Relaxed structures: amorphous Ti43Al28Hf15Si14 oxide

A learned potential made each cell by melting and quenching, and DFT then relaxed it at 0 K.

A cell of the glass, with its volume free (Al10Hf5O65Si5Ti15), relaxed in r2SCAN+rVV10:
100
Lattice="10.6541 0 0 0 10.6541 0 0 0 10.6541" pbc="T T T"
O 8.125 9.583 0.118
O 7.786 1.865 0.255
O 2.106 6.982 0.477
Ti 0.144 6.762 0.594
O 0.905 4.938 0.716
Al 2.446 1.226 0.793
O 4.127 1.473 0.95
O 1.106 2.389 0.871
O 6.086 3.859 0.893
Hf 9.793 2.031 1.135
O 0.183 8.522 1.313
O 4.038 5.382 1.447
Si 6.955 2.653 1.457
Al 9.271 9.394 1.487
O 9.426 6.154 1.687
O 6.002 9.831 1.678
Ti 2.226 8.627 1.843
Ti 2.302 5.322 1.923
O 3.925 8.012 1.872
O 9.588 0.354 2.006
O 2.133 10.625 2.037
Al 5.045 0.637 2.12
O 8.321 3.167 2.197
O 6.865 6.211 2.245
O 6.281 1.751 2.565
Ti 5.123 6.545 2.586
O 8.317 8.492 2.732
O 1.805 6.772 2.94
O 10.453 2.706 3.147
Ti 8.458 6.536 3.063
Al 6.775 9.23 3.189
O 2.083 4.083 3.254
O 4.286 10.627 3.555
O 5.733 7.966 3.826
O 1.776 9.074 3.808
Al 2.518 0.071 3.856
Al 8.866 3.107 3.864
Si 1.144 3.02 3.978
O 4.77 5.698 4.107
O 8.648 4.809 4.186
O 10.19 6.964 4.346
O 1.965 1.705 4.408
O 6.858 10.479 4.456
Ti 1.287 7.504 4.694
Ti 5.238 0.016 5.28
O 4.866 1.876 5.252
O 8.856 2.106 5.34
O 0.458 3.628 5.403
Ti 4.978 7.015 5.389
O 3.16 7.279 5.481
O 7.751 6.782 5.575
O 3.073 10.642 5.71
Hf 9.471 5.644 5.813
O 8.62 9.249 5.838
O 4.938 8.913 6.094
Ti 3.432 2.007 6.217
O 3.176 3.897 6.237
O 0.896 6.023 6.228
Hf 8.161 0.423 6.365
O 1.263 8.544 6.375
Al 10.155 2.619 6.645
Ti 3.132 8.999 6.636
Si 8.191 7.952 6.665
O 6.25 0.493 6.872
Ti 1.689 4.457 6.91
O 5.374 6.232 7.003
O 10.312 0.892 7.089
O 9.173 4.059 7.214
O 9.549 7.197 7.206
O 4.109 1.744 7.795
O 0.964 2.958 7.774
O 7.124 8.047 7.864
Hf 0.822 7.244 8.013
O 3.387 9.97 8.148
O 7.894 1.847 8.205
Al 5.788 1.466 8.349
O 8.737 10.108 8.254
Si 10.239 0.041 8.503
O 2.835 7.58 8.45
O 1.457 5.308 8.587
Ti 6.165 6.632 8.564
O 0.787 9.575 8.737
Ti 8.138 3.657 8.85
O 7.422 5.371 8.926
O 5.944 3.161 9.029
Si 2.303 10.115 9.305
O 6.236 0.214 9.564
O 4.633 5.799 9.561
O 10.299 7.087 9.633
Al 8.05 0.501 9.688
O 2.022 0.954 9.748
Hf 1.152 3.581 9.795
O 9.924 0.852 9.882
O 9.633 3.539 9.921
O 5.448 8.064 9.981
O 3.112 3.548 10.084
Ti 3.633 7.398 10.093
Ti 4.826 4.054 10.217
O 2.821 9.239 10.566
Al 6.34 9.452 10.624

A cell of the glass, with its volume free (Al10Hf5O65Si5Ti15), relaxed in r2SCAN+rVV10:
100
Lattice="10.5208 0 0 0 10.5208 0 0 0 10.5208" pbc="T T T"
Ti 7.98 6.924 0.117
Al 4.766 7.584 0.089
O 4.03 5.898 0.2
O 0.834 8.754 0.226
O 5.796 9.217 0.212
O 6.243 6.648 0.691
Ti 0.759 0.127 0.778
O 1.48 6.173 0.773
O 0.202 2.056 1.051
O 6.909 3.702 1.141
O 3.466 8.291 1.058
O 4.298 2.976 1.302
O 9.062 6.154 1.317
O 8.149 8.555 1.273
Hf 5.204 4.944 1.538
Si 6.775 9.41 1.482
Ti 10.46 5.093 1.677
Ti 1.653 7.728 1.66
O 7.09 0.379 1.911
O 1.992 10.163 2.041
O 9.846 0.006 2.105
O 9.374 3.832 2.508
Ti 9.772 1.856 2.739
O 0.068 7.781 2.735
O 5.781 8.78 2.672
Hf 3.762 9.391 2.744
O 4.626 0.749 2.775
Si 4.267 2.332 2.817
Al 7.646 3.808 3.027
O 1.222 4.881 3.005
O 6.601 5.31 2.955
Ti 9.333 8.943 3.122
O 4.141 5.183 3.263
O 2.58 7.714 3.27
Al 6.544 1.144 3.403
O 8.076 2.074 3.522
O 2.877 2.726 3.485
O 5.688 2.814 3.508
O 0.471 1.68 3.917
O 7.869 8.215 3.952
Ti 2.454 4.668 4.261
Ti 5.682 5.168 4.629
Ti 6.173 8.565 4.618
O 4.265 8.844 4.629
O 6.722 0.037 4.79
Al 1.957 1.868 4.847
O 7.576 4.356 4.833
O 9.621 9.84 4.852
Al 2.703 7.818 5.035
O 5.844 6.832 5.155
O 1.942 6.086 5.325
O 1.607 9.204 5.348
O 3.458 1.066 5.352
O 1.745 3.479 5.584
O 4.195 4.424 5.628
Al 8.166 10.278 5.79
Si 7.877 4.604 6.387
Ti 0.49 10.068 6.358
O 1.164 1.265 6.484
O 3.233 7.427 6.672
O 7.346 8.908 6.666
O 5.532 2.295 6.835
O 8.665 5.999 6.811
Ti 4.215 1.119 6.935
O 6.355 4.868 6.926
O 9.136 0.629 6.96
O 8.793 3.544 7.149
Al 2.254 5.973 7.148
O 4.673 9.805 7.093
Al 1.398 2.959 7.277
Ti 4.768 4.003 7.31
O 10.03 8.631 7.401
Ti 8.48 7.651 7.612
O 0.932 4.758 7.658
Al 3.409 8.708 7.776
O 3.169 2.558 7.872
O 1.798 9.429 8.052
O 3.507 5.133 8.171
Ti 9.023 1.137 8.734
O 0.303 2.595 8.743
Hf 9.646 4.621 8.661
Hf 6.017 9.596 8.679
O 1.805 6.878 8.781
O 7.471 0.336 9.023
O 7.37 7.956 9.04
O 4.51 8.109 8.971
Ti 0.613 8.271 8.981
O 4.676 0.675 9.137
O 9.632 6.857 9.152
O 5.582 3.501 9.432
O 10.159 0.064 9.634
O 8.361 2.78 9.572
O 7.759 5.154 9.571
Al 2.562 5.535 9.834
Hf 3.863 2.255 9.884
Si 7.116 3.694 10.039
O 2.318 3.779 10.158
O 2.037 1.379 10.32
Si 0.974 2.797 10.285
O 10.495 4.233 10.516

A cell of the glass, with its volume free (Al10Hf5O65Si5Ti15), relaxed in r2SCAN+rVV10:
100
Lattice="10.5307 0 0 0 10.5307 0 0 0 10.5307" pbc="T T T"
O 5.445 3.946 0.103
O 8.026 9.519 0.152
O 1.526 9.795 0.203
Ti 1.116 1.154 0.26
O 1.255 3.325 0.327
Si 7.064 8.245 0.364
Hf 3.594 9.828 0.411
Ti 5.916 2.066 0.597
O 9.173 4.539 0.816
O 10.257 7.848 0.759
O 5.503 0.362 1.015
O 9.991 1.307 1.044
O 2.784 1.182 1.174
O 3.639 5.529 1.171
O 7.367 2.596 1.545
Si 4.895 4.519 1.525
Ti 0.367 3.929 1.844
O 6.398 8.141 1.881
O 0.94 5.597 1.998
O 4.518 3.089 2.156
O 6.092 5.383 2.237
Ti 8.054 4.675 2.257
Ti 8.802 1.494 2.383
Ti 10.297 7.399 2.432
O 3.925 9.581 2.365
Al 2.581 6.304 2.622
O 7.732 0.167 2.734
O 8.823 6.104 2.873
O 1.578 7.834 2.903
Hf 5.893 10.02 2.936
O 1.314 2.883 3.047
Hf 3.076 1.85 3.148
O 9.282 3.385 3.093
O 3.973 7.23 3.219
O 9.563 8.826 3.21
Al 5.72 7.059 3.311
Al 2.849 8.887 3.562
O 5.081 1.041 3.817
O 2.152 0.226 3.868
O 9.911 1.013 3.882
O 2.48 5.256 3.982
O 5.714 8.649 4.431
O 6.524 3.494 4.488
O 6.43 6.214 4.7
Ti 10.264 2.668 4.777
Ti 9.516 9.785 4.757
Al 5.419 2.239 5.047
O 3.686 2.69 5.016
O 0.31 4.338 5.255
Si 1.616 5.311 5.301
O 3.064 9.096 5.315
Si 6.676 4.792 5.426
O 8.056 10.388 5.506
O 9.191 8.026 5.632
Al 2.047 0.069 5.667
O 1.085 6.757 5.811
Al 4.607 8.52 5.839
O 1.122 1.898 5.922
O 8.171 5.037 6.001
O 0.493 9.728 6.018
O 9.051 2.279 6.12
O 2.635 4.62 6.393
Ti 8.163 6.822 6.439
O 6.132 1.53 6.543
O 4.158 6.951 6.471
Al 2.783 2.759 6.619
O 5.662 4.61 6.723
O 3.176 0.903 6.805
Al 7.782 0.916 6.878
Ti 0.325 7.973 6.963
Ti 4.04 5.488 7.321
O 5.007 9.446 7.301
O 6.742 7.467 7.414
Hf 10.425 2.276 7.732
O 9.43 6.706 7.758
Ti 4.659 1.13 7.904
O 4.239 2.97 7.866
O 1.74 3.119 8.086
O 1.665 7.956 8.126
O 7.348 9.916 8.085
Si 6.196 8.782 8.178
O 8.861 1.124 8.349
Ti 5.911 3.934 8.739
O 10.054 3.985 8.697
O 7.545 4.471 8.751
O 10.093 9.005 8.819
O 2.751 5.458 8.867
O 5.074 5.748 8.987
O 0.768 1.066 9.091
Al 8.751 10.084 9.201
O 4.015 0.374 9.347
O 6.169 2.035 9.296
Ti 1.278 4.424 9.306
Hf 9.017 5.647 9.524
O 0.492 6.099 9.753
Ti 0.927 8.203 9.847
O 5.802 8.506 9.773
Al 3.736 6.327 10.04
O 7.724 6.838 10.476
O 3.052 7.87 10.45

A cell of the glass, with its volume free (Al10Hf6O67Si5Ti15), relaxed in r2SCAN+rVV10:
103
Lattice="10.7285 0 0 0 10.7285 0 0 0 10.7285" pbc="T T T"
O 3.31 8.918 0.023
O 4.067 0.617 0.198
O 1.243 4.101 0.316
O 9.5 0.598 0.421
O 9.813 5.445 0.544
O 4.703 2.971 0.728
O 10.308 8.478 1.146
O 3.346 5.465 1.155
Ti 10.711 10.181 1.24
O 6.828 1.151 1.375
Si 0.09 4.439 1.42
Al 6.107 6.892 1.409
O 1.776 10.45 1.411
O 7.76 7.446 1.499
Ti 5.105 1.239 1.606
Ti 9.397 7.011 1.806
Hf 8.722 1.933 1.857
O 4.983 8.1 1.994
Ti 3.488 9.021 1.973
O 6.035 5.239 2.139
O 10.259 3.183 2.239
Ti 4.402 4.251 2.183
O 0.607 5.547 2.506
O 9.887 0.457 2.792
O 2.409 7.882 2.818
O 2.692 3.753 2.92
O 8.83 5.38 2.91
O 4.272 10.557 2.904
O 4.799 2.495 3.052
Ti 2.342 6.088 3.232
O 7.499 2.973 3.285
O 9.903 7.519 3.562
Ti 7.301 4.925 3.765
O 4.022 5.607 3.798
O 1.589 1.48 4.135
Ti 3.026 2.459 4.206
O 6.848 0.569 4.276
Al 0.05 0.709 4.299
O 6.938 6.733 4.259
Ti 6.155 2.315 4.54
Hf 10.203 5.608 4.495
Al 4.425 10.477 4.698
O 1.503 6.01 4.786
O 0.414 9.771 4.775
O 5.77 4.129 4.861
Al 9.893 8.54 4.985
O 4.497 1.452 5.166
O 8.261 9.19 5.159
O 8.466 4.617 5.265
O 9.505 1.411 5.381
Ti 6.659 7.909 5.531
O 3.054 9.659 5.467
O 2.927 3.619 5.628
O 0.042 3.908 5.624
O 5.49 9.395 5.59
Ti 7.928 0.251 5.655
Hf 4.287 5.203 5.842
O 4.851 7.107 5.898
O 9.944 7.07 6.004
Al 9.16 3.131 6.064
O 7.26 2.266 6.156
Al 1.436 9.82 6.314
Al 1.5 4.16 6.581
Ti 3.965 8.608 6.828
O 1.77 0.695 6.952
O 2.473 5.578 7.133
O 7.421 7.236 7.096
O 10.525 9.731 7.117
O 2.065 8.261 7.226
O 7.19 10.427 7.232
O 5.612 4.691 7.376
Al 9.261 6.922 7.653
O 8.813 3.362 7.824
O 1.355 3.154 7.946
Hf 6.676 2.982 8.022
O 10.543 5.502 8.05
Ti 1.356 6.698 8.137
Si 1.249 1.589 8.159
O 4.688 7.381 8.269
O 4.114 9.73 8.266
O 5.004 2.057 8.548
O 10.462 1.242 8.581
O 10.487 7.822 8.647
Hf 6.359 6.151 8.67
Si 10.411 9.459 8.701
Si 7.421 10.392 8.822
O 7.558 1.279 9.148
O 8.342 6.407 9.113
O 8.877 9.766 9.166
Hf 9.16 4.619 9.449
O 2.242 1.308 9.487
O 7.051 4.34 9.464
O 3.399 4.1 9.579
Ti 4.788 8.645 9.624
Al 9.226 1.536 9.696
O 6.358 9.586 9.704
Ti 3.87 2.337 9.841
O 2.008 6.373 9.785
O 0.774 9.889 9.849
O 5.711 6.928 10.414
Al 2.41 10.493 10.437
Si 2.506 5.028 10.542
O 9.04 2.977 10.687

A cell of the glass, with its volume free (Al10Hf5O67Si5Ti16), relaxed in r2SCAN+rVV10:
103
Lattice="10.6467 0 0 0 10.6467 0 0 0 10.6467" pbc="T T T"
Hf 2.991 10.579 0.045
O 9.844 1.023 0.088
O 3.272 4.316 0.241
O 1.097 7.131 0.233
Ti 3.236 7.101 0.444
O 7.064 1.256 0.674
Al 8.57 2.287 0.736
Hf 9.792 6.331 0.659
Hf 6.34 5.191 0.806
O 4.868 6.486 0.823
O 6.624 9.223 0.942
O 3.694 1.762 0.97
Si 3.702 3.323 1.433
Si 10.489 0.587 1.538
O 1.451 0.816 1.545
O 7.915 3.829 1.489
O 5.264 3.613 1.839
O 10.094 9.738 1.995
O 3.699 10.185 1.966
O 2.811 7.681 2.249
O 9.477 1.668 2.311
Al 2.948 1.157 2.647
O 6.735 6.021 2.648
O 9.414 6.03 2.569
Ti 6.22 1.837 2.673
O 2.633 3.14 2.7
Al 6.638 9.144 2.673
O 6.724 0.221 3.082
O 5.273 8.172 3.223
Hf 7.965 4.674 3.5
O 1.23 5.553 3.543
Ti 3.622 9.145 3.502
O 4.594 1.65 3.573
O 8.001 8.528 3.557
Al 2.553 6.672 3.661
Ti 9.62 9.212 3.671
O 7.468 2.655 3.783
O 3.98 5.699 3.84
Ti 1.272 3.673 4.04
O 2.545 0.082 4.059
O 0.75 1.919 4.139
Ti 5.52 6.455 4.124
O 0.142 7.936 4.131
O 9.908 3.908 4.184
Ti 10.273 6.247 4.356
Hf 9.303 1.918 4.479
O 9.987 0.001 4.713
O 6.327 4.84 4.768
O 2.733 8.046 4.761
O 4.922 9.926 4.89
O 8.581 5.884 5.123
Ti 1.289 0.553 5.481
Ti 4.571 1.147 5.482
O 1.783 3.95 5.668
O 5.507 7.286 5.86
O 5.528 2.514 6.054
O 2.948 1.454 6.215
O 8.426 1.613 6.223
O 0.116 6.112 6.159
Al 6.076 4.141 6.316
O 1.245 9.649 6.303
Ti 5.629 9.138 6.4
O 7.373 9.569 6.564
O 0.661 1.721 6.781
O 2.689 6.351 6.751
Ti 2.164 8.152 6.782
Al 9.031 5.599 6.887
Al 1.388 5.138 6.965
O 5.104 0.179 7.143
O 7.598 4.365 7.275
O 4.898 4.922 7.386
O 3.834 8.571 7.352
Ti 8.101 0.372 7.517
Ti 4.528 6.761 7.673
Ti 2.099 2.254 7.8
O 8.542 7.01 7.839
O 10.255 4.631 7.937
O 9.712 0.076 8.153
O 2.239 4.139 8.208
O 1.119 7.905 8.33
Al 5.211 1.218 8.515
O 6.885 1.744 8.457
O 6.013 7.546 8.526
O 4.037 2.497 8.572
Al 7.265 3.435 8.749
O 2.173 0.763 8.948
Ti 3.947 4.32 9.084
O 0.542 2.477 9.176
O 3.658 6.214 9.211
Ti 7.731 7.784 9.159
Al 0.271 0.652 9.284
Si 10.251 3.769 9.317
O 7.438 9.868 9.28
O 8.732 3.187 9.696
O 5.946 4.148 9.704
Si 0.575 8.274 9.787
O 5.07 0.19 9.969
O 9.616 8.039 10.074
O 0.945 9.803 10.214
O 3.412 8.672 10.366
O 7.857 6.321 10.533
O 10.545 4.669 10.619
Si 6.597 10.452 10.565

A cell of the glass, with its volume free (Al10Hf6O67Si5Ti15), relaxed in r2SCAN+rVV10:
103
Lattice="10.627 0 0 0 10.627 0 0 0 10.627" pbc="T T T"
O 5.853 7.564 0.106
O 3.294 8.147 0.245
Hf 7.94 0.332 0.263
O 10.575 3.544 0.33
Al 9.654 7.885 0.372
Si 3.988 3.855 0.6
O 4.392 5.412 0.56
Si 0.893 0.438 1.088
O 4.333 10.27 1.159
Al 1.504 3.654 1.269
O 6.881 9.595 1.323
O 9.953 0.885 1.388
O 1.909 1.655 1.447
O 1.729 5.6 1.381
Ti 9.47 2.724 1.565
Al 6.387 7.932 1.677
O 1.503 9.7 1.724
Al 3.301 8.925 1.892
O 3.279 3.457 2.021
O 9.41 8.332 2.008
O 7.262 1.284 2.055
Ti 5.612 0.004 2.454
O 0.345 3.441 2.682
O 4.959 8.372 2.695
Al 3.179 1.784 2.848
O 8.454 3.532 2.893
O 10.281 6.052 2.854
O 5.024 1.713 2.997
O 7.258 7.27 3.026
O 5.852 4.163 3.131
O 2.237 7.918 3.073
Ti 1.857 6.143 3.198
Ti 6.774 2.591 3.304
Ti 9.191 7.373 3.485
Al 1.14 9.411 3.507
O 3.461 10.49 3.467
O 0.564 0.482 3.563
O 3.555 5.596 3.623
Ti 10.009 4.457 4.025
O 6.447 10.052 4.03
Si 4.847 4.828 4.224
O 10.511 8.432 4.307
O 2.337 2.292 4.358
Hf 6.05 8.076 4.553
O 1.039 5.331 4.71
O 7.356 1.801 4.914
O 8.727 5.747 4.851
Ti 0.545 1.572 4.983
O 5.795 5.96 4.958
Si 3.454 10.125 5.11
O 10.076 3.054 5.173
O 1.903 9.596 5.233
Ti 7.978 10.521 5.171
O 4.477 3.679 5.317
O 8.039 8.54 5.283
O 4.38 8.83 5.42
O 9.753 0.156 5.611
O 3.895 0.761 6.008
Ti 3.193 2.579 6.042
Ti 7.43 5.773 6.132
O 2.957 6.773 6.308
Hf 0.166 9 6.289
O 1.475 1.371 6.545
O 7.362 4.109 6.546
Ti 1.498 5.823 6.591
O 2.047 3.963 6.704
O 0.224 7.07 6.68
O 6.18 7.533 6.671
O 7.298 10.555 6.784
Ti 7.383 2.225 6.887
Ti 4.348 7.521 7.242
Ti 7.67 8.689 7.495
O 8.221 6.671 7.676
O 5.944 2.168 7.789
O 9.465 9.088 7.859
O 1.28 9.637 7.908
O 8.814 1.971 7.961
O 3.412 2.532 8.141
O 4.075 8.949 8.172
Hf 2.044 0.836 8.434
Al 2.142 3.797 8.528
O 1.647 5.549 8.57
O 9.323 4.627 8.735
O 0.861 2.545 8.788
O 4.166 6.413 8.772
O 6.773 8.948 8.911
Si 8.248 5.8 9.093
Al 4.961 1.78 9.202
Ti 9.718 2.973 9.219
Al 0.09 9.332 9.228
O 6.764 5.22 9.303
O 3.757 0.449 9.387
O 6.221 0.564 9.903
Hf 4.976 9.451 9.921
Al 5.435 6.078 9.955
O 0.899 0.167 10.076
O 0.601 7.799 10.125
O 2.563 3.904 10.33
Hf 2.316 6.524 10.258
O 9.26 9.513 10.313
O 8.684 6.622 10.391
O 8.477 2.35 10.57
O 5.019 2.866 10.574
